Relaxed structures: Pnnm PtO2(010) on Fd-3m Si(110)

3 cells of PtO2(010) on 2 of Si(110), with [101] along [001]; the film is strained by −0.6% and −1.5% in the plane and +1.4% along its normal. The learned potential PET-MAD placed the film on the substrate, for up to three pairs of terminations. DFT then relaxed up to 6 Å on each side of the interface, with the rest of the substrate held and the rest of the film rigid, and the same atoms of each slab alone.

The interface (4 H, 60 O, 30 Pt and 48 Si atoms), relaxed in r2SCAN+rVV10:
142
Lattice="0 5.431 0 -7.6806 0 0 0 0 60.48" pbc="T T F"
H -7.673 2.223 7.165
H -3.832 2.223 7.165
H -5.749 4.58 7.165
H -1.909 4.58 7.165
Si -5.753 0.02 8.381
Si -1.913 0.02 8.381
Si -7.672 1.355 8.382
Si -3.832 1.355 8.382
Si -7.675 2.723 10.282
Si -3.835 2.723 10.282
Si -5.754 4.077 10.28
Si -1.914 4.077 10.28
Si -5.758 0.004 12.195
Si -1.918 0.004 12.195
Si -7.677 1.359 12.194
Si -3.836 1.359 12.194
Si -3.84 2.716 14.109
Si 0 2.716 14.109
Si -5.76 4.073 14.109
Si -1.92 4.073 14.109
Si -5.76 0 16.029
Si -1.92 0 16.029
Si -3.84 1.358 16.029
Si 0 1.358 16.029
Si -3.84 2.716 17.949
Si 0 2.716 17.949
Si -5.76 4.073 17.949
Si -1.92 4.073 17.949
Si -5.76 0 19.869
Si -1.92 0 19.869
Si -3.84 1.358 19.869
Si 0 1.358 19.869
Si -3.84 2.716 21.789
Si 0 2.716 21.789
Si -5.76 4.073 21.789
Si -1.92 4.073 21.789
Si -5.76 0 23.709
Si -1.92 0 23.709
Si -3.84 1.358 23.709
Si 0 1.358 23.709
Si -7.648 2.747 25.608
Si -3.851 2.708 25.63
Si -1.933 4.072 25.613
Si -5.722 4.098 25.69
Si -7.613 1.222 27.389
Si -2.015 0.081 27.465
Si -3.925 1.485 27.63
Si -5.731 5.347 27.742
Si -7.505 2.674 29.139
Si -1.551 4.116 29.248
Si -3.403 2.68 29.667
Si -5.751 4.831 30.194
O -4.2 4.05 30.288
O -1.212 5.084 30.53
O -3.583 1.41 30.676
Pt -7.086 3.268 31.205
Pt -5.467 1.29 31.6
Pt -2.829 5.125 31.723
O -2.004 3.533 32.483
O -7.057 1.661 32.633
O -4.437 0.029 32.818
O -1.845 0.947 32.806
O -4.516 2.742 32.896
O -7.071 4.342 33.033
Pt -0.238 0.495 33.933
Pt -2.812 2.387 33.89
Pt -5.361 4.151 33.996
O -1.165 1.949 34.979
O -3.696 3.749 35.033
O -6.306 0.13 35.064
O -3.702 1.051 35.147
O -6.29 2.821 35.13
O -1.182 4.638 35.129
Pt -5.357 1.434 36.228
Pt -0.246 3.233 36.213
Pt -2.793 5.057 36.227
O -4.429 0.03 37.319
O -6.989 1.84 37.319
O -1.869 3.65 37.319
O -1.871 0.936 37.402
O -4.431 2.746 37.402
O -6.992 4.556 37.402
Pt -0.238 0.524 38.508
Pt -2.798 2.334 38.508
Pt -5.358 4.145 38.508
O -6.282 0.115 39.61
O -1.162 1.925 39.61
O -3.722 3.735 39.61
O -3.722 1.019 39.699
O -6.282 2.829 39.699
O -1.162 4.64 39.699
Pt -5.356 1.428 40.802
Pt -0.236 3.239 40.802
Pt -2.796 5.049 40.802
O -4.429 0.03 41.908
O -6.989 1.84 41.908
O -1.869 3.65 41.908
O -1.871 0.936 41.991
O -4.431 2.746 41.991
O -6.992 4.556 41.991
Pt -0.238 0.524 43.096
Pt -2.798 2.334 43.096
Pt -5.358 4.145 43.096
O -6.282 0.115 44.199
O -1.162 1.925 44.199
O -3.722 3.735 44.199
O -3.722 1.019 44.287
O -6.282 2.829 44.287
O -1.162 4.64 44.287
Pt -5.356 1.428 45.391
Pt -0.236 3.239 45.391
Pt -2.796 5.049 45.391
O -4.429 0.03 46.497
O -6.989 1.84 46.497
O -1.869 3.65 46.497
O -1.871 0.936 46.58
O -4.431 2.746 46.58
O -6.992 4.556 46.58
Pt -0.238 0.524 47.685
Pt -2.798 2.334 47.685
Pt -5.358 4.145 47.685
O -6.28 0.124 48.779
O -1.16 1.934 48.779
O -3.72 3.745 48.779
O -3.729 1.021 48.859
O -6.289 2.832 48.859
O -1.169 4.642 48.859
Pt -5.358 1.433 49.964
Pt -0.238 3.243 49.964
Pt -2.798 5.054 49.964
O -1.869 0.945 51.085
O -4.43 2.756 51.085
O -6.99 4.566 51.085
O -4.404 0.067 51.152
O -6.964 1.877 51.152
O -1.843 3.688 51.152
Pt -0.271 0.492 52.204
Pt -2.831 2.303 52.204
Pt -5.391 4.113 52.204
O -1.311 1.731 53.313
O -3.871 3.541 53.313
O -6.431 5.351 53.313

The strained slab of Pnnm PtO2(010) alone (60 O and 30 Pt atoms), relaxed in r2SCAN+rVV10:
90
Lattice="0 5.431 0 -7.6806 0 0 0 0 35.84" pbc="T T F"
O -3.904 0.81 6.508
O -6.464 2.62 6.507
O -1.344 4.431 6.507
Pt -5.389 1.431 7.627
Pt -0.269 3.241 7.626
Pt -2.829 5.051 7.626
O -4.418 0.086 8.756
O -1.848 0.996 8.762
O -6.978 1.897 8.756
O -4.407 2.807 8.761
O -1.858 3.707 8.756
O -6.968 4.617 8.761
Pt -0.225 0.576 9.904
Pt -2.785 2.386 9.905
Pt -5.346 4.196 9.904
O -6.275 0.164 10.999
O -1.155 1.973 10.999
O -3.716 3.784 10.998
O -3.714 1.07 11.104
O -6.275 2.88 11.104
O -1.154 4.691 11.104
Pt -5.354 1.468 12.189
Pt -0.233 3.279 12.189
Pt -2.793 5.089 12.189
O -4.424 0.067 13.285
O -6.984 1.877 13.285
O -1.864 3.688 13.285
O -1.866 0.973 13.369
O -4.426 2.783 13.369
O -6.987 4.594 13.369
Pt -0.233 0.561 14.474
Pt -2.793 2.372 14.474
Pt -5.353 4.182 14.474
O -6.277 0.152 15.576
O -1.157 1.962 15.576
O -3.717 3.773 15.576
O -3.717 1.056 15.665
O -6.277 2.867 15.665
O -1.157 4.677 15.665
Pt -5.351 1.465 16.768
Pt -0.231 3.276 16.768
Pt -2.791 5.086 16.768
O -4.424 0.067 17.874
O -6.984 1.877 17.874
O -1.864 3.688 17.874
O -1.866 0.973 17.958
O -4.426 2.783 17.958
O -6.987 4.594 17.958
Pt -0.233 0.561 19.063
Pt -2.793 2.372 19.063
Pt -5.353 4.182 19.063
O -6.277 0.152 20.165
O -1.157 1.962 20.165
O -3.717 3.773 20.165
O -3.717 1.056 20.254
O -6.277 2.867 20.254
O -1.157 4.677 20.254
Pt -5.351 1.465 21.357
Pt -0.231 3.276 21.357
Pt -2.791 5.086 21.357
O -4.424 0.067 22.463
O -1.866 0.973 22.547
O -6.984 1.877 22.463
O -4.426 2.783 22.547
O -1.864 3.688 22.463
O -6.987 4.594 22.547
Pt -0.233 0.561 23.652
Pt -2.793 2.372 23.652
Pt -5.353 4.182 23.652
O -6.275 0.161 24.745
O -1.155 1.972 24.745
O -3.715 3.782 24.745
O -3.724 1.058 24.825
O -6.284 2.869 24.825
O -1.163 4.679 24.825
Pt -5.353 1.47 25.93
Pt -0.233 3.281 25.93
Pt -2.793 5.091 25.93
O -4.398 0.104 27.119
O -1.864 0.983 27.052
O -6.959 1.914 27.119
O -4.425 2.793 27.052
O -1.838 3.725 27.119
O -6.985 4.603 27.052
Pt -0.266 0.53 28.17
Pt -2.826 2.34 28.17
Pt -5.386 4.15 28.17
O -1.306 1.768 29.279
O -3.866 3.578 29.279
O -6.426 5.388 29.279
